Relaxed structures from a DFT study of N on C's site next to O on C's site in SiC (P63mc)

They can include metastable forms and reference structures, such as a clean host or a free molecule. Learned potentials proposed many of the starting structures, and made any amorphous part.

A periodic cell (C198NOSi200, charge +2, net moment 1 μB), relaxed in r2SCAN:
400
Lattice="15.3894 0 0 -7.6947 13.3276 0 0 0 20.1543" pbc="T T T"
Si 0.001 0.002 0
Si 6.155 0 -0.002
Si 9.233 0 0.001
Si 12.311 0.002 0.002
Si -1.538 2.666 0
Si 7.695 2.665 0
Si 10.773 2.665 0.002
Si -3.077 5.332 -0.001
Si 9.234 5.332 0
Si -4.616 7.997 -0.001
Si 7.696 7.998 -0.001
Si -6.155 10.664 -0.002
Si -0.001 10.662 -0.002
Si 3.077 10.663 -0.001
Si 6.156 10.663 0
C 0.002 0.004 1.894
C 3.079 0.001 1.889
C 6.157 0 1.889
C 9.235 0.002 1.892
C 12.314 0.005 1.896
C -1.536 2.668 1.895
C 1.541 2.667 1.892
C 4.62 2.667 1.888
C 7.698 2.666 1.891
C 10.777 2.666 1.897
C -3.075 5.331 1.894
C 0.002 5.332 1.891
C 3.081 5.333 1.887
C 6.159 5.333 1.888
C 9.236 5.332 1.891
C -4.614 7.997 1.891
C -1.538 7.997 1.891
C 1.541 7.998 1.888
C 4.619 7.999 1.888
C 7.697 7.999 1.889
C -6.154 10.664 1.89
C -3.077 10.663 1.889
C 0.001 10.663 1.889
C 3.08 10.665 1.89
C 6.158 10.665 1.89
Si 0.002 1.78 2.52
Si 3.083 1.777 2.513
Si 6.159 1.777 2.515
Si 9.237 1.778 2.52
Si 12.318 1.781 2.524
Si -1.536 4.445 2.518
Si 1.544 4.446 2.512
Si 4.621 4.444 2.514
Si 7.697 4.444 2.516
Si 10.774 4.444 2.518
Si -3.077 7.109 2.518
Si 0.003 7.112 2.514
Si 3.081 7.111 2.514
Si 6.158 7.11 2.516
Si 9.235 7.11 2.517
Si -4.616 9.775 2.517
Si -1.538 9.775 2.517
Si 1.541 9.777 2.515
Si 4.619 9.776 2.517
Si 7.696 9.776 2.517
Si -6.154 12.441 2.517
Si -3.076 12.439 2.516
Si 0.001 12.44 2.517
Si 3.08 12.441 2.519
Si 6.158 12.441 2.519
C 0.004 1.784 4.43
C 3.086 1.778 4.414
C 6.162 1.777 4.413
C 9.242 1.779 4.423
C 12.324 1.786 4.438
C -1.533 4.447 4.427
C 1.547 4.447 4.413
C 4.623 4.445 4.413
C 7.699 4.444 4.415
C 10.776 4.444 4.421
C -3.075 7.106 4.423
C 0.005 7.113 4.415
C 3.083 7.112 4.413
C 6.159 7.111 4.414
C 9.236 7.11 4.416
C -4.615 9.774 4.416
C -1.537 9.773 4.417
C 1.543 9.778 4.414
C 4.62 9.778 4.415
C 7.697 9.777 4.415
C -6.154 12.443 4.418
C -3.075 12.439 4.415
C 0.003 12.44 4.416
C 3.083 12.444 4.418
C 6.159 12.443 4.418
Si 0.001 0 5.036
Si 3.082 0 5.033
Si 6.159 0 5.034
Si 9.236 0 5.036
Si 12.316 0 5.038
Si -1.526 2.678 5.047
Si 1.554 2.669 5.02
Si 4.627 2.668 5.029
Si 7.699 2.667 5.033
Si 10.777 2.67 5.038
Si -3.079 5.33 5.034
Si 0.012 5.341 5.019
Si 3.089 5.338 5.028
Si 6.161 5.335 5.033
Si 9.233 5.335 5.033
Si -4.618 7.999 5.035
Si -1.536 7.999 5.033
Si 1.547 8.004 5.03
Si 4.623 8.001 5.033
Si 7.697 8 5.034
Si -6.155 10.663 5.035
Si -3.076 10.662 5.035
Si 0.003 10.663 5.034
Si 3.082 10.666 5.034
Si 6.159 10.664 5.035
C -0.001 0.008 6.933
C 3.081 0.004 6.927
C 6.158 -0.001 6.927
C 9.236 0.001 6.929
C 12.316 0.008 6.933
C 1.563 2.671 6.926
C 4.632 2.666 6.921
C 7.702 2.665 6.926
C 0.018 5.345 6.929
C 3.091 5.338 6.925
C 6.163 5.334 6.926
C 9.236 5.332 6.929
C -4.615 7.996 6.929
C -1.535 7.991 6.93
C 1.548 8.006 6.923
C 4.623 8.003 6.926
C 7.698 8.001 6.927
C -6.155 10.666 6.928
C -3.077 10.661 6.928
C 0.002 10.661 6.927
C 3.081 10.669 6.926
C 6.158 10.668 6.929
C -1.51 2.695 7.017
C 10.783 2.669 6.951
C 12.312 5.322 6.951
Si 1.544 0.887 7.543
Si 0.071 3.59 7.488
Si 3.114 3.565 7.545
Si 12.3 3.559 7.545
Si -1.533 6.219 7.541
Si 1.567 6.242 7.547
Si 4.623 0.89 7.553
Si 7.695 0.887 7.556
Si 10.771 0.881 7.557
Si 13.851 0.882 7.567
Si 6.167 3.559 7.553
Si 9.227 3.56 7.555
Si 4.632 6.23 7.554
Si 7.697 6.226 7.556
Si 10.764 6.225 7.554
Si -3.077 8.884 7.554
Si 0.006 8.887 7.553
Si 3.087 8.894 7.554
Si 6.161 8.891 7.557
Si 9.234 8.889 7.556
Si -1.538 11.55 7.556
Si 1.54 11.549 7.556
Si -4.616 11.551 7.554
Si 4.619 11.551 7.558
Si 7.696 11.552 7.557
O 0.397 3.755 9.282
C 1.516 0.929 9.441
C 3.13 3.569 9.445
C 6.17 3.561 9.45
C -1.526 6.144 9.438
C 1.567 6.242 9.447
C 4.617 0.892 9.451
C 7.69 0.888 9.454
C 10.769 0.895 9.456
C 13.812 0.884 9.461
N 12.214 3.546 9.463
C 9.225 3.56 9.453
C 4.633 6.231 9.45
C 7.701 6.226 9.453
C 10.779 6.201 9.452
C -3.074 8.87 9.451
C 0 8.872 9.451
C 3.086 8.891 9.451
C 6.162 8.894 9.453
C 9.237 8.887 9.453
C -1.541 11.547 9.452
C 1.536 11.548 9.454
C 4.61 11.547 9.455
C -4.621 11.558 9.451
C 7.692 11.569 9.454
Si 3.081 0.006 10.076
Si 15.38 0.012 10.087
Si 10.695 2.642 10.095
Si 1.656 2.669 10.066
Si 4.651 2.665 10.079
Si 7.686 2.661 10.082
Si 3.111 5.348 10.08
Si 6.165 5.337 10.079
Si 9.223 5.335 10.086
Si 12.297 5.34 10.09
Si 0.057 5.393 10.072
Si -4.617 7.998 10.08
Si -1.535 7.988 10.077
Si 1.554 8.017 10.08
Si 4.626 8.007 10.079
Si 7.697 8.003 10.08
Si -6.158 10.667 10.079
Si -3.078 10.661 10.077
Si -0.005 10.658 10.078
Si 3.074 10.66 10.081
Si 6.155 10.667 10.081
Si -1.542 13.322 10.078
Si 1.523 13.32 10.083
Si 4.59 13.304 10.095
Si 13.651 2.589 10.159
C 1.514 2.684 11.923
C 0.004 5.298 11.929
C 3.069 0.003 11.959
C 15.38 0.005 11.964
C 4.615 2.667 11.963
C 7.688 2.664 11.967
C 10.764 2.665 11.961
C 13.8 2.655 11.996
C 3.084 5.334 11.962
C 6.157 5.333 11.965
C 9.23 5.33 11.968
C 12.306 5.31 11.951
C -1.541 7.981 11.957
C 1.539 7.992 11.963
C 4.618 7.999 11.965
C 7.694 7.998 11.966
C 10.77 7.992 11.964
C -3.082 10.658 11.963
C -0.005 10.655 11.964
C 3.072 10.657 11.968
C 6.153 10.664 11.967
C 9.23 10.664 11.965
C -1.545 13.325 11.965
C 1.531 13.323 11.968
C 4.602 13.319 11.975
Si -0.013 1.773 12.588
Si 3.077 1.776 12.587
Si 6.151 1.772 12.603
Si 9.215 1.769 12.604
Si 12.276 1.752 12.629
Si -1.546 4.438 12.599
Si 1.551 4.448 12.597
Si 4.622 4.444 12.6
Si 7.689 4.441 12.603
Si 10.756 4.44 12.607
Si -3.085 7.106 12.595
Si 0.002 7.105 12.588
Si 3.083 7.112 12.6
Si 6.156 7.11 12.601
Si 9.228 7.109 12.602
Si -4.621 9.773 12.599
Si -1.543 9.77 12.596
Si 1.534 9.771 12.602
Si 4.614 9.774 12.602
Si 7.692 9.774 12.601
Si -6.16 12.438 12.598
Si -3.082 12.436 12.597
Si -0.009 12.433 12.601
Si 3.064 12.427 12.608
Si 6.147 12.434 12.605
C -0.007 1.782 14.478
C 3.067 1.781 14.478
C 6.15 1.775 14.493
C 9.228 1.775 14.493
C 12.295 1.77 14.508
C -1.542 4.442 14.484
C 1.537 4.442 14.482
C 4.616 4.443 14.49
C 7.692 4.441 14.494
C 10.769 4.438 14.493
C -3.082 7.1 14.484
C -0.002 7.098 14.479
C 3.077 7.107 14.491
C 6.154 7.108 14.493
C 9.23 7.106 14.493
C -4.621 9.771 14.49
C -1.543 9.768 14.488
C 1.535 9.769 14.493
C 4.614 9.773 14.494
C 7.691 9.774 14.493
C -6.162 12.44 14.488
C -3.084 12.438 14.488
C -0.006 12.435 14.492
C 3.07 12.434 14.497
C 6.15 12.44 14.495
Si 3.072 0 15.113
Si 15.384 0 15.115
Si 1.533 2.667 15.114
Si 4.612 2.666 15.114
Si 7.688 2.665 15.12
Si 10.761 2.663 15.129
Si 13.842 2.663 15.117
Si -0.002 5.328 15.116
Si 3.079 5.332 15.116
Si 6.154 5.332 15.119
Si 9.228 5.331 15.121
Si 12.307 5.329 15.119
Si -1.542 7.992 15.112
Si 1.538 7.993 15.115
Si 4.616 7.997 15.119
Si 7.692 7.997 15.119
Si 10.768 7.995 15.116
Si -3.082 10.66 15.115
Si -0.004 10.658 15.118
Si 3.074 10.657 15.122
Si 6.153 10.661 15.12
Si 9.23 10.661 15.117
Si -1.544 13.325 15.118
Si 1.532 13.323 15.121
Si 4.608 13.32 15.128
C -0.003 0.003 17.002
C 3.075 0.002 17
C 6.153 -0.001 17.004
C 9.23 -0.001 17.007
C 1.535 2.666 16.999
C 4.613 2.665 17.001
C 7.692 2.665 17.006
C 10.768 2.665 17.011
C 13.847 2.665 17.002
C -0.002 5.329 17.001
C 3.076 5.33 17.002
C 6.154 5.331 17.005
C 9.232 5.33 17.006
C 12.31 5.329 17.003
C -4.617 7.995 17.003
C -1.54 7.993 16.999
C 1.536 7.994 17.001
C 4.615 7.996 17.005
C 7.694 7.997 17.005
C -6.157 10.663 17.004
C -3.079 10.661 17.002
C -0.003 10.66 17.004
C 3.075 10.661 17.007
C 6.154 10.663 17.007
C 4.613 13.325 17.011
Si 1.537 0.889 17.634
Si 4.615 0.888 17.634
Si 7.691 0.887 17.638
Si 10.769 0.887 17.641
Si 13.848 0.888 17.637
Si -0.002 3.553 17.635
Si 3.076 3.554 17.634
Si 6.153 3.554 17.635
Si 9.23 3.554 17.64
Si 12.308 3.553 17.638
Si -1.54 6.219 17.634
Si 1.538 6.219 17.634
Si 4.616 6.22 17.635
Si 7.693 6.22 17.637
Si 10.771 6.219 17.636
Si -3.079 8.884 17.633
Si -0.002 8.884 17.634
Si 3.076 8.884 17.636
Si 6.155 8.885 17.637
Si 9.233 8.885 17.635
Si -1.541 11.55 17.635
Si 1.536 11.549 17.637
Si 4.615 11.549 17.64
Si -4.618 11.551 17.633
Si 7.693 11.551 17.636
C 1.539 0.89 19.53
C 4.616 0.889 19.529
C 7.694 0.889 19.532
C 10.772 0.889 19.535
C 13.85 0.89 19.533
C 0 3.554 19.531
C 3.077 3.554 19.529
C 6.156 3.554 19.53
C 9.234 3.554 19.535
C 12.312 3.554 19.533
C -1.539 6.219 19.53
C 1.538 6.219 19.53
C 4.617 6.22 19.53
C 7.696 6.22 19.532
C 10.774 6.219 19.532
C -3.077 8.885 19.529
C -0.001 8.885 19.53
C 3.077 8.885 19.531
C 6.156 8.886 19.532
C 9.235 8.886 19.531
C -4.616 11.552 19.529
C -1.539 11.551 19.53
C 1.538 11.551 19.532
C 4.617 11.552 19.535
C 7.695 11.553 19.531
Si 3.078 0 20.151
Si 1.539 2.666 20.152
Si 4.617 2.665 20.151
Si 0 5.332 20.152
Si 3.079 5.332 20.15
Si 6.156 5.332 20.152
Si -1.539 7.997 20.152
Si 1.539 7.997 20.151
Si 4.617 7.998 20.152
Si -3.078 10.663 20.152

A periodic cell (C198NOSi200, charge +1), relaxed in r2SCAN:
400
Lattice="15.3894 0 0 -7.6947 13.3276 0 0 0 20.1543" pbc="T T T"
Si -0.002 0.004 0.006
Si 3.086 0.048 0.025
Si 12.318 0.001 -0.001
Si -1.54 2.672 0.001
Si 1.522 2.658 0.02
Si 3.088 5.321 0.005
Si 6.207 5.362 0.006
Si -1.534 8.011 -0.001
Si 1.55 7.992 0.001
Si -6.144 10.688 0.003
Si -3.071 10.687 0.005
O 5.138 2.818 1.615
N 6.317 5.403 1.809
C 6.164 0.033 1.876
C 9.242 0.004 1.884
C 3.092 0.12 1.921
C 1.385 2.666 1.895
C 7.759 2.699 1.864
C 10.781 2.675 1.881
C 13.802 2.671 1.89
C -3.086 5.348 1.884
C 3.048 5.264 1.879
C 9.253 5.35 1.874
C -0.043 5.351 1.886
C 4.631 7.947 1.88
C -4.608 8.022 1.885
C -1.542 8.019 1.889
C 1.551 7.974 1.891
C 7.707 8.009 1.88
C 3.085 10.644 1.887
C -6.145 10.696 1.892
C -3.078 10.708 1.895
C 0.005 10.667 1.887
C 6.152 10.65 1.887
C 4.612 13.323 1.889
C 7.675 13.324 1.897
Si -0.087 1.765 2.531
Si 6.297 1.775 2.486
Si 9.271 1.785 2.515
Si 12.293 1.774 2.521
Si -1.57 4.447 2.522
Si 1.445 4.433 2.517
Si 7.714 4.484 2.481
Si 10.777 4.451 2.514
Si -3.078 7.124 2.518
Si -0.012 7.119 2.521
Si 3.092 7.059 2.522
Si 6.183 7.077 2.485
Si 9.249 7.126 2.51
Si 4.623 9.746 2.518
Si -4.613 9.8 2.521
Si -1.544 9.795 2.522
Si 1.545 9.76 2.519
Si 7.7 9.785 2.518
Si 0.015 12.441 2.519
Si 3.082 12.427 2.518
Si 6.144 12.425 2.523
Si -6.156 12.478 2.534
Si -3.089 12.493 2.535
Si 4.132 3.952 2.636
Si 2.879 1.896 2.688
C -0.043 1.767 4.428
C 6.119 1.787 4.36
C 9.22 1.776 4.407
C 12.289 1.77 4.416
C -1.56 4.439 4.417
C 1.506 4.423 4.416
C 4.586 4.368 4.398
C 7.677 4.448 4.37
C 10.761 4.441 4.409
C -3.085 7.11 4.413
C -0.011 7.104 4.415
C 3.072 7.079 4.411
C 6.146 7.07 4.375
C 9.232 7.109 4.404
C -4.623 9.777 4.415
C -1.546 9.778 4.415
C 1.534 9.763 4.412
C 4.611 9.753 4.41
C 7.684 9.76 4.412
C -6.178 12.428 4.426
C -3.097 12.448 4.425
C -0.009 12.439 4.41
C 3.068 12.429 4.413
C 6.14 12.426 4.418
C 2.996 1.733 4.539
Si 7.68 2.674 5.015
Si 10.759 2.665 5.039
Si 13.82 2.662 5.049
Si -0.025 5.328 5.044
Si 3.048 5.308 5.039
Si 6.13 5.301 4.999
Si 9.224 5.334 5.024
Si 12.297 5.333 5.039
Si -1.547 7.998 5.039
Si 1.532 7.984 5.036
Si 4.611 7.974 5.024
Si 7.685 7.98 5.024
Si 10.768 7.999 5.037
Si 6.146 10.649 5.039
Si -3.086 10.663 5.042
Si -0.004 10.657 5.037
Si 3.073 10.65 5.036
Si 9.219 10.65 5.042
Si -1.553 13.322 5.028
Si 1.533 13.324 5.037
Si 4.604 13.32 5.041
Si 7.672 13.318 5.05
Si 4.571 2.618 5.083
Si 1.477 2.654 5.093
Si -4.653 13.294 5.087
C 6.148 0.002 6.917
C 7.679 2.662 6.905
C 10.761 2.663 6.925
C 13.833 2.663 6.936
C -0.014 5.327 6.931
C 3.067 5.313 6.922
C 6.137 5.313 6.897
C 9.22 5.326 6.913
C 12.3 5.33 6.927
C -1.546 7.995 6.927
C 1.534 7.987 6.923
C 4.612 7.982 6.914
C 7.681 7.985 6.913
C 10.764 7.994 6.924
C -3.085 10.659 6.93
C -0.004 10.658 6.924
C 3.073 10.654 6.924
C 6.147 10.653 6.926
C 9.223 10.653 6.93
C 1.532 13.324 6.923
C 4.608 13.322 6.928
C 7.682 13.32 6.936
C 4.606 2.643 6.95
C 1.509 2.662 6.964
C -4.631 13.305 6.963
Si 9.222 3.551 7.548
Si 4.608 6.207 7.548
Si 7.678 6.209 7.542
Si 1.523 0.877 7.578
Si 4.606 0.869 7.576
Si 7.688 0.885 7.55
Si 10.765 0.885 7.557
Si 13.839 0.885 7.565
Si 3.061 3.542 7.571
Si 6.145 3.545 7.556
Si -0.023 3.554 7.579
Si 12.298 3.553 7.562
Si -1.55 6.219 7.56
Si 1.528 6.212 7.558
Si 10.761 6.217 7.553
Si -3.084 8.882 7.559
Si -0.005 8.88 7.557
Si 3.074 8.876 7.552
Si 6.147 8.876 7.552
Si 9.222 8.876 7.554
Si -4.627 11.534 7.576
Si -1.544 11.546 7.555
Si 1.535 11.545 7.556
Si 4.61 11.544 7.558
Si 7.685 11.542 7.563
C 7.69 0.887 9.446
C 6.151 3.55 9.449
C 9.226 3.551 9.444
C 4.612 6.213 9.445
C 7.685 6.214 9.44
C 10.765 6.217 9.448
C 3.076 8.88 9.448
C 6.15 8.88 9.448
C 9.227 8.88 9.45
C 1.532 0.884 9.468
C 4.613 0.88 9.464
C 10.768 0.886 9.451
C 13.845 0.887 9.458
C 3.072 3.548 9.461
C -0.011 3.554 9.467
C 12.304 3.553 9.455
C -1.544 6.219 9.455
C 1.535 6.215 9.452
C -3.082 8.883 9.453
C -0.002 8.882 9.451
C -4.622 11.541 9.466
C -1.542 11.549 9.451
C 1.537 11.548 9.45
C 4.613 11.547 9.452
C 7.69 11.546 9.457
Si 1.531 2.663 10.085
Si 4.613 2.661 10.08
Si 7.691 2.663 10.073
Si 10.767 2.664 10.073
Si 13.842 2.664 10.083
Si -0.006 5.331 10.082
Si 3.074 5.328 10.077
Si 6.151 5.327 10.072
Si 9.227 5.329 10.068
Si 12.306 5.331 10.076
Si -1.542 7.996 10.077
Si 1.537 7.993 10.075
Si 4.613 7.992 10.072
Si 7.689 7.992 10.07
Si 10.768 7.995 10.074
Si -3.08 10.658 10.08
Si -0.001 10.66 10.075
Si 3.076 10.658 10.074
Si 6.151 10.658 10.076
Si 9.228 10.656 10.081
Si -4.622 13.321 10.086
Si -1.54 13.324 10.079
Si 1.536 13.325 10.073
Si 4.612 13.325 10.077
Si 7.688 13.323 10.084
C -0.001 0 11.972
C 3.078 0 11.973
C 6.158 0 11.967
C 9.234 -0.001 11.962
C 12.311 -0.001 11.966
C -1.54 2.666 11.971
C 1.539 2.666 11.973
C 4.618 2.666 11.968
C 7.696 2.665 11.962
C 10.773 2.666 11.962
C -3.078 5.333 11.964
C 0.001 5.333 11.97
C 3.078 5.331 11.967
C 6.156 5.332 11.962
C 9.234 5.332 11.958
C -4.616 7.998 11.963
C -1.538 7.998 11.966
C 1.54 7.996 11.966
C 4.616 7.995 11.963
C 7.695 7.997 11.96
C -6.156 10.662 11.969
C -3.075 10.663 11.968
C 0.001 10.662 11.965
C 3.078 10.66 11.964
C 6.155 10.661 11.966
Si 0.001 1.778 12.601
Si 3.079 1.778 12.6
Si 6.159 1.777 12.594
Si 9.236 1.776 12.59
Si 12.312 1.777 12.595
Si -1.539 4.444 12.597
Si 1.54 4.444 12.6
Si 4.618 4.444 12.595
Si 7.697 4.444 12.589
Si 10.774 4.444 12.59
Si -3.077 7.11 12.594
Si 0.001 7.11 12.597
Si 3.079 7.107 12.597
Si 6.157 7.11 12.59
Si 9.235 7.11 12.59
Si -4.615 9.775 12.596
Si -1.537 9.775 12.597
Si 1.541 9.773 12.595
Si 4.618 9.772 12.595
Si 7.696 9.774 12.595
Si -6.155 12.44 12.6
Si -3.076 12.44 12.598
Si 0.003 12.439 12.595
Si 3.079 12.438 12.594
Si 6.156 12.438 12.598
C 0.008 1.782 14.499
C 3.086 1.784 14.499
C 6.164 1.781 14.491
C 9.243 1.778 14.485
C 12.319 1.779 14.49
C -1.533 4.446 14.493
C 1.546 4.447 14.499
C 4.624 4.448 14.493
C 7.702 4.448 14.485
C 10.779 4.446 14.486
C -3.073 7.113 14.49
C 0.004 7.112 14.494
C 3.084 7.108 14.497
C 6.163 7.116 14.486
C 9.24 7.114 14.487
C -4.611 9.78 14.493
C -1.534 9.779 14.494
C 1.544 9.775 14.492
C 4.622 9.774 14.493
C 7.702 9.78 14.492
C -6.149 12.446 14.497
C -3.072 12.445 14.495
C 0.007 12.441 14.492
C 3.084 12.44 14.49
C 6.162 12.442 14.494
Si 0.006 0.004 15.118
Si 3.085 0.006 15.117
Si 6.164 0.004 15.111
Si 9.242 0.002 15.109
Si 12.318 0.002 15.113
Si -1.533 2.67 15.114
Si 1.547 2.671 15.121
Si 4.627 2.672 15.112
Si 7.708 2.67 15.101
Si 10.782 2.669 15.107
Si -3.072 5.336 15.11
Si 0.005 5.336 15.116
Si 3.086 5.332 15.12
Si 6.166 5.342 15.102
Si 9.243 5.338 15.105
Si -4.61 8.004 15.111
Si -1.534 8.002 15.114
Si 1.544 7.998 15.115
Si 4.624 7.998 15.115
Si 7.703 8.005 15.109
Si -6.148 10.669 15.116
Si -3.073 10.668 15.116
Si 0.006 10.664 15.114
Si 3.084 10.663 15.113
Si 6.162 10.665 15.114
C 0.009 0.007 17.009
C 3.09 0.015 17.012
C 6.169 0.007 17.005
C 9.246 0.004 17
C 12.321 0.004 17.004
C -1.529 2.671 17.005
C 1.553 2.674 17.019
C 4.641 2.679 17.012
C 7.718 2.673 16.99
C 10.788 2.671 16.997
C -3.068 5.339 17
C 0.008 5.337 17.006
C 3.092 5.33 17.022
C 9.249 5.342 16.995
C 6.174 5.351 16.99
C -4.607 8.009 17.002
C -1.532 8.006 17.005
C 1.548 7.998 17.007
C 4.627 7.996 17.01
C 7.708 8.011 17
C -6.144 10.677 17.009
C -3.071 10.675 17.009
C 0.01 10.666 17.005
C 3.087 10.663 17.004
C 6.164 10.667 17.005
Si 1.545 0.895 17.642
Si 4.635 0.897 17.626
Si 7.713 0.896 17.622
Si 10.785 0.894 17.629
Si 13.858 0.895 17.635
Si 0.006 3.562 17.637
Si 3.095 3.552 17.643
Si 6.197 3.582 17.598
Si 9.257 3.566 17.618
Si 12.323 3.563 17.629
Si -1.532 6.229 17.632
Si 1.547 6.222 17.638
Si 4.636 6.22 17.641
Si 7.715 6.237 17.621
Si 10.786 6.233 17.626
Si -3.069 8.898 17.635
Si 0.01 8.889 17.635
Si 3.087 8.886 17.634
Si 6.166 8.891 17.632
Si 9.246 8.901 17.632
Si -4.606 11.569 17.644
Si -1.527 11.556 17.632
Si 1.55 11.554 17.632
Si 4.625 11.554 17.633
Si 7.702 11.558 17.636
C 1.541 0.897 19.539
C 4.649 0.913 19.542
C 7.717 0.9 19.521
C 10.785 0.896 19.527
C 13.855 0.895 19.533
C 0.006 3.563 19.533
C 6.225 3.6 19.49
C 9.267 3.572 19.513
C 12.323 3.568 19.524
C -1.533 6.234 19.527
C 1.553 6.211 19.535
C 7.722 6.242 19.515
C 10.789 6.241 19.522
C -3.068 8.909 19.532
C 0.013 8.888 19.533
C 3.088 8.88 19.531
C 6.164 8.888 19.528
C 9.249 8.91 19.529
C -4.603 11.591 19.548
C -1.524 11.561 19.53
C 1.551 11.554 19.529
C 4.623 11.553 19.53
C 7.699 11.559 19.533
C 3.117 3.53 19.583
C 4.641 6.207 19.556
Si 4.723 2.693 20.027
Si 6.185 0.004 20.139
Si 9.252 0.003 20.148
Si 7.748 2.679 20.123
Si 10.793 2.674 20.145
Si -3.07 5.345 20.149
Si 9.259 5.351 20.138
Si 4.627 7.994 20.149
Si 7.714 8.018 20.145
Si -0.003 5.34 20.152
Si -4.604 8.018 20.15
Si 0.013 10.665 20.151
Si 3.088 10.659 20.151
Si 6.161 10.664 20.152
